Relaxed crystal structures

AcPaO4 (Pmmn), relaxed in r2SCAN:
{"group": "Pmmn", "origin": 2, "cell": {"a": 4.059, "b": 5.625, "c": 7.848}, "sites": [["Ac", "2a", 0.25, 0.25, 0.1298], ["Pa", "2a", 0.25, 0.25, 0.6202], ["O", "4e", 0.25, 0.0177, 0.8421], ["O", "4e", 0.25, 0.5151, 0.3978]]}

AcPaO4 (C2/m), relaxed in r2SCAN:
{"group": "C2/m", "cell": {"a": 13.32, "b": 3.954, "c": 6.869, "beta": 98.15}, "sites": [["Ac", "4i", 0.1246, 0, 0.8752], ["Pa", "4i", 0.3728, 0, 0.6182], ["O", "4i", 0.935, 0, 0.7748], ["O", "4i", 0.1949, 0, 0.5412], ["O", "4i", 0.3184, 0, 0.8999], ["O", "4i", 0.4344, 0, 0.3405]]}

ScTaO4 (P21212), relaxed in r2SCAN:
{"group": "P2_12_12", "cell": {"a": 4.732, "b": 5.151, "c": 5.746}, "sites": [["Sc", "2a", 0, 0, 0.077], ["Ta", "2b", 0, 0.5, 0.4016], ["O", "4c", 0.2182, 0.3378, 0.1481], ["O", "4c", 0.2358, 0.8234, 0.3771]]}
